Relaxed structures from a DFT study of MgCp2 adsorbed on a free monolayer of MoS2

They can include metastable forms and reference structures, such as a clean host or a free molecule. Learned potentials proposed many of the starting structures, and made any amorphous part.

A slab (C10H10MgMo16S32), relaxed in r2SCAN+rVV10 with the first atom held:
69
Lattice="12.6927 0 0 -6.3464 10.9922 0 0 0 24" pbc="T T F"
S 1.587 0.916 5
S 4.763 0.913 5.006
S 7.934 0.914 5.01
S 11.105 0.914 5.007
S 0.002 3.666 5.007
S 3.174 3.666 5.006
S 6.348 3.663 5.009
S 9.521 3.663 5.009
S -1.585 6.413 5.01
S 1.588 6.412 5.012
S 4.76 6.413 5.01
S 7.934 6.412 5.01
S -3.171 9.159 5.007
S 0.002 9.159 5.012
S 3.174 9.159 5.013
S 6.346 9.159 5.008
Mo 0.002 1.831 6.559
Mo 3.173 1.831 6.558
Mo 6.347 1.831 6.563
Mo 9.521 1.831 6.564
Mo -1.585 4.58 6.563
Mo 1.588 4.579 6.565
Mo 4.761 4.58 6.563
Mo 7.934 4.579 6.565
Mo -3.172 7.328 6.564
Mo 0.001 7.327 6.568
Mo 3.175 7.327 6.568
Mo 6.348 7.328 6.564
Mo -4.759 10.078 6.559
Mo -1.586 10.075 6.564
Mo 1.588 10.075 6.568
Mo 4.762 10.076 6.566
S 1.588 0.918 8.11
S 4.758 0.916 8.117
S 7.934 0.916 8.121
S 11.111 0.917 8.119
S 0 3.66 8.118
S 3.176 3.66 8.117
S 6.346 3.663 8.119
S 9.522 3.663 8.12
S -1.587 6.411 8.121
S 1.588 6.409 8.123
S 4.762 6.411 8.121
S 7.934 6.412 8.12
S -3.176 9.162 8.118
S -0.001 9.16 8.122
S 3.176 9.16 8.123
S 6.351 9.163 8.119
C 2.797 1.537 11.137
H 3.811 1.908 11.088
C 1.618 2.325 11.119
H 1.576 3.403 11.055
C 0.994 0.119 11.248
C 2.412 0.173 11.216
C 0.504 1.449 11.188
H -0.536 1.744 11.18
H -3.265 10.317 11.235
H 6.74 10.214 11.292
Mg 1.709 1.225 13.172
H 3.201 3.117 15.015
H 3.911 0.527 15.138
C 2.901 0.909 15.135
C 1.11 2.344 15.11
C 2.526 2.275 15.07
H 0.518 3.246 15.092
C 1.717 0.133 15.215
C 0.61 1.02 15.2
H 12.262 0.737 15.262
H -4.68 10.049 15.29

The free adsorbate (C10H10Mg), relaxed in r2SCAN+rVV10:
21
C10H10Mg
Mg 0.004 0.002 0
C 1.185 -0.307 1.976
C 0.009 -1.097 2.046
C -1.108 -0.223 2.027
C -0.622 1.107 1.944
C 0.795 1.055 1.913
H 2.199 -0.678 1.982
H -0.029 -2.174 2.117
H -2.145 -0.518 2.08
H -1.225 2.002 1.923
H 1.46 1.904 1.863
C -0.733 -1.1 -1.905
C -1.209 0.235 -1.965
C -0.086 1.097 -2.047
C 1.084 0.295 -2.038
C 0.683 -1.062 -1.95
H -1.343 -1.989 -1.85
H -2.245 0.54 -1.963
H -0.117 2.174 -2.118
H 2.1 0.655 -2.1
H 1.341 -1.919 -1.935
